Relaxed structures: P-3m1 BaMg2As2(0001) on I4/mmm Nd2O2Te(101)

6 cells of BaMg2As2(0001) on 4 of Nd2O2Te(101), with [1-100] along [010]; the film is strained by +4.5% and +0.6% in the plane and −1.3% along its normal. The learned potential PET-MAD placed the film on the substrate, for up to three pairs of terminations. DFT then relaxed up to 6 Å on each side of the interface, with the rest of the substrate held and the rest of the film rigid, and the same atoms of each slab alone.

The interface (36 As, 18 Ba, 36 Mg, 40 Nd, 40 O and 20 Te atoms), relaxed in r2SCAN+rVV10:
190
Lattice="-8.0912 0 0 0 -13.4838 0 0 0 53.76" pbc="T T F"
Nd -4.045 -13.063 6.576
Nd 0 -13.063 6.576
Nd -6.068 -6.321 6.576
Nd -2.023 -6.321 6.576
O -6.068 -12.048 6.716
O -2.023 -12.048 6.716
O -4.046 -5.306 6.716
O 0 -5.306 6.716
Te -4.045 -8.752 7.657
Te 0 -8.752 7.657
Te -6.068 -2.011 7.657
Te -2.022 -2.011 7.657
O -4.045 -12.372 8.698
O 0.001 -12.372 8.698
O -6.068 -5.63 8.698
O -2.022 -5.63 8.698
Nd -6.068 -11.19 8.971
Nd -2.023 -11.19 8.971
Nd -4.046 -4.448 8.971
Nd 0 -4.448 8.971
Nd -6.069 -7.361 10.341
Nd -2.023 -7.361 10.341
Nd -4.046 -0.619 10.341
Nd 0 -0.619 10.341
O -6.068 -12.916 10.649
O -2.023 -12.916 10.649
O -4.045 -6.175 10.649
O 0 -6.175 10.649
Te -4.046 -9.842 11.667
Te 0 -9.842 11.667
Te -6.068 -3.1 11.667
Te -2.023 -3.1 11.667
O -6.068 -6.775 12.632
O -2.023 -6.775 12.632
O -4.046 -0.033 12.632
O 0 -0.033 12.632
Nd -6.068 -12.405 12.981
Nd -2.023 -12.405 12.981
Nd -4.046 -5.663 12.981
Nd 0 -5.663 12.981
Nd -6.068 -8.493 14.211
Nd -2.023 -8.493 14.211
Nd -4.046 -1.751 14.211
Nd 0 -1.751 14.211
O -4.046 -7.382 14.561
O 0 -7.382 14.561
O -6.068 -0.64 14.561
O -2.023 -0.64 14.561
Te -4.046 -11.056 15.526
Te 0 -11.056 15.526
Te -6.068 -4.314 15.526
Te -2.023 -4.314 15.526
O -6.068 -7.989 16.491
O -2.023 -7.989 16.491
O -4.046 -1.247 16.491
O 0 -1.247 16.491
Nd -4.046 -6.877 16.84
Nd 0 -6.877 16.84
Nd -6.068 -0.135 16.84
Nd -2.023 -0.135 16.84
Nd -6.068 -9.707 18.071
Nd -2.023 -9.707 18.071
Nd -4.046 -2.965 18.071
Nd 0 -2.965 18.071
O -4.046 -8.596 18.42
O 0 -8.596 18.42
O -6.068 -1.854 18.42
O -2.023 -1.854 18.42
Te -4.046 -12.27 19.385
Te 0 -12.27 19.385
Te -6.068 -5.528 19.385
Te -2.023 -5.528 19.385
O -6.133 -9.205 20.365
O -2.073 -9.209 20.351
O -8.018 -2.482 20.361
O -3.99 -2.472 20.363
Nd -4.1 -8.06 20.656
Nd -0.057 -8.078 20.696
Nd -6.014 -1.353 20.707
Nd -1.951 -1.336 20.68
Nd -6.175 -10.953 21.948
Nd -2.123 -10.934 21.905
Nd -7.976 -4.121 22.037
Nd -3.928 -4.11 22.031
O -4.132 -9.84 22.206
O -0.135 -9.82 22.296
O -1.905 -3.026 22.29
O -5.941 -3.003 22.368
Te -3.883 -13.426 23.086
Te -7.965 -13.428 23.22
Te -2.218 -6.68 23.269
Te -6.299 -6.762 23.351
O -6.19 -10.422 24.274
Nd -4.281 -9.025 24.313
O -7.934 -3.509 24.278
O -3.808 -3.44 24.306
Nd -0.14 -9.311 24.528
Nd -1.83 -2.172 24.458
O -2.348 -10.258 24.577
Nd -5.854 -2.402 24.656
Mg -2.733 -12.147 25.445
Mg -8.055 -4.827 25.745
Mg -3.344 -4.717 25.749
Mg -6.231 -11.615 25.922
Mg -6.247 -7.144 26.541
Mg -2.248 -9.472 26.786
As -4.852 -0.194 26.765
As -0.757 -7.312 26.912
As -0.715 -11.553 27.041
As -5.556 -4.724 27.029
As -1.489 -3.265 27.142
As -4.865 -9.328 27.223
Ba -7.748 -0.57 28.837
Ba -3.862 -2.554 29.023
Ba -3.686 -11.736 29.194
Ba -7.628 -9.452 29.236
Ba -3.611 -6.977 29.152
Ba -7.835 -4.944 29.284
As -6.38 -11.656 31.226
As -2.335 -9.409 31.226
As -6.38 -7.161 31.226
As -2.335 -4.914 31.226
As -6.38 -2.667 31.226
As -2.335 -0.419 31.226
Mg -0.976 -11.656 32.016
Mg -5.022 -9.409 32.016
Mg -0.976 -7.162 32.016
Mg -5.022 -4.915 32.016
Mg -0.976 -2.667 32.016
Mg -5.022 -0.42 32.016
Mg -6.391 -11.659 33.903
Mg -2.345 -9.411 33.903
Mg -6.391 -7.164 33.903
Mg -2.345 -4.917 33.903
Mg -6.391 -2.669 33.903
Mg -2.345 -0.422 33.903
As -0.987 -11.657 34.694
As -5.032 -9.41 34.694
As -0.987 -7.163 34.694
As -5.032 -4.915 34.694
As -0.987 -2.668 34.694
As -5.032 -0.421 34.694
Ba -3.683 -11.658 36.774
Ba -7.728 -9.41 36.774
Ba -3.683 -7.163 36.774
Ba -7.728 -4.916 36.774
Ba -3.683 -2.669 36.774
Ba -7.728 -0.421 36.774
As -6.38 -11.656 38.854
As -2.335 -9.409 38.854
As -6.38 -7.161 38.854
As -2.335 -4.914 38.854
As -6.38 -2.667 38.854
As -2.335 -0.419 38.854
Mg -0.976 -11.656 39.643
Mg -5.022 -9.409 39.643
Mg -0.976 -7.162 39.643
Mg -5.022 -4.915 39.643
Mg -0.976 -2.667 39.643
Mg -5.022 -0.42 39.643
Mg -6.391 -11.659 41.531
Mg -2.345 -9.411 41.531
Mg -6.391 -7.164 41.531
Mg -2.345 -4.917 41.531
Mg -6.391 -2.669 41.531
Mg -2.345 -0.422 41.531
As -0.987 -11.657 42.321
As -5.032 -9.41 42.321
As -0.987 -7.163 42.321
As -5.032 -4.915 42.321
As -0.987 -2.668 42.321
As -5.032 -0.421 42.321
Ba -3.674 -11.657 44.385
Ba -7.72 -9.41 44.385
Ba -3.674 -7.163 44.385
Ba -7.72 -4.915 44.385
Ba -3.674 -2.668 44.385
Ba -7.72 -0.421 44.385
As -6.384 -11.661 46.538
As -2.338 -9.414 46.538
As -6.384 -7.166 46.538
As -2.338 -4.919 46.538
As -6.384 -2.672 46.538
As -2.338 -0.425 46.538
Mg -0.979 -11.658 47.078
Mg -5.024 -9.411 47.078
Mg -0.979 -7.163 47.078
Mg -5.024 -4.916 47.078
Mg -0.979 -2.669 47.078
Mg -5.024 -0.421 47.078

The strained slab of P-3m1 BaMg2As2(0001) alone (36 As, 18 Ba and 36 Mg atoms), relaxed in r2SCAN+rVV10:
90
Lattice="-8.0912 0 0 0 -13.4838 0 0 0 34.56" pbc="T T F"
Mg -6.345 -11.717 6.976
Mg -2.296 -9.469 6.977
Mg -6.345 -7.221 6.976
Mg -2.298 -4.975 6.974
Mg -6.345 -2.727 6.974
Mg -2.297 -0.479 6.974
As -0.937 -11.715 7.519
As -4.985 -9.469 7.519
As -0.937 -7.221 7.516
As -4.984 -4.974 7.517
As -0.939 -2.727 7.516
As -4.983 -0.481 7.516
Ba -3.642 -11.716 9.67
Ba -7.689 -9.467 9.67
Ba -3.646 -7.22 9.669
Ba -7.69 -4.974 9.671
Ba -3.643 -2.727 9.669
Ba -7.688 -0.478 9.67
As -6.328 -11.716 11.735
As -2.282 -9.469 11.735
As -6.328 -7.221 11.735
As -2.282 -4.974 11.735
As -6.328 -2.727 11.735
As -2.282 -0.479 11.735
Mg -0.924 -11.717 12.524
Mg -4.969 -9.469 12.524
Mg -0.924 -7.222 12.524
Mg -4.969 -4.975 12.524
Mg -0.924 -2.727 12.524
Mg -4.969 -0.48 12.524
Mg -6.338 -11.719 14.412
Mg -2.293 -9.471 14.412
Mg -6.338 -7.224 14.412
Mg -2.293 -4.977 14.412
Mg -6.338 -2.729 14.412
Mg -2.293 -0.482 14.412
As -0.934 -11.717 15.202
As -4.98 -9.47 15.202
As -0.934 -7.223 15.202
As -4.98 -4.975 15.202
As -0.934 -2.728 15.202
As -4.98 -0.481 15.202
Ba -3.631 -11.718 17.283
Ba -7.676 -9.47 17.283
Ba -3.631 -7.223 17.283
Ba -7.676 -4.976 17.283
Ba -3.631 -2.729 17.283
Ba -7.676 -0.481 17.283
As -6.328 -11.716 19.362
As -2.282 -9.469 19.362
As -6.328 -7.221 19.362
As -2.282 -4.974 19.362
As -6.328 -2.727 19.362
As -2.282 -0.479 19.362
Mg -0.924 -11.717 20.151
Mg -4.969 -9.469 20.151
Mg -0.924 -7.222 20.151
Mg -4.969 -4.975 20.151
Mg -0.924 -2.727 20.151
Mg -4.969 -0.48 20.151
Mg -6.338 -11.719 22.039
Mg -2.293 -9.471 22.039
Mg -6.338 -7.224 22.039
Mg -2.293 -4.977 22.039
Mg -6.338 -2.729 22.039
Mg -2.293 -0.482 22.039
As -0.934 -11.717 22.829
As -4.98 -9.47 22.829
As -0.934 -7.223 22.829
As -4.98 -4.975 22.829
As -0.934 -2.728 22.829
As -4.98 -0.481 22.829
Ba -3.622 -11.717 24.893
Ba -7.667 -9.47 24.893
Ba -3.622 -7.223 24.893
Ba -7.667 -4.976 24.893
Ba -3.622 -2.728 24.893
Ba -7.667 -0.481 24.893
As -6.332 -11.721 27.047
As -2.286 -9.474 27.047
As -6.332 -7.227 27.047
As -2.286 -4.979 27.047
As -6.332 -2.732 27.047
As -2.286 -0.485 27.047
Mg -0.926 -11.718 27.586
Mg -4.972 -9.471 27.586
Mg -0.926 -7.223 27.586
Mg -4.972 -4.976 27.586
Mg -0.926 -2.729 27.586
Mg -4.972 -0.482 27.586
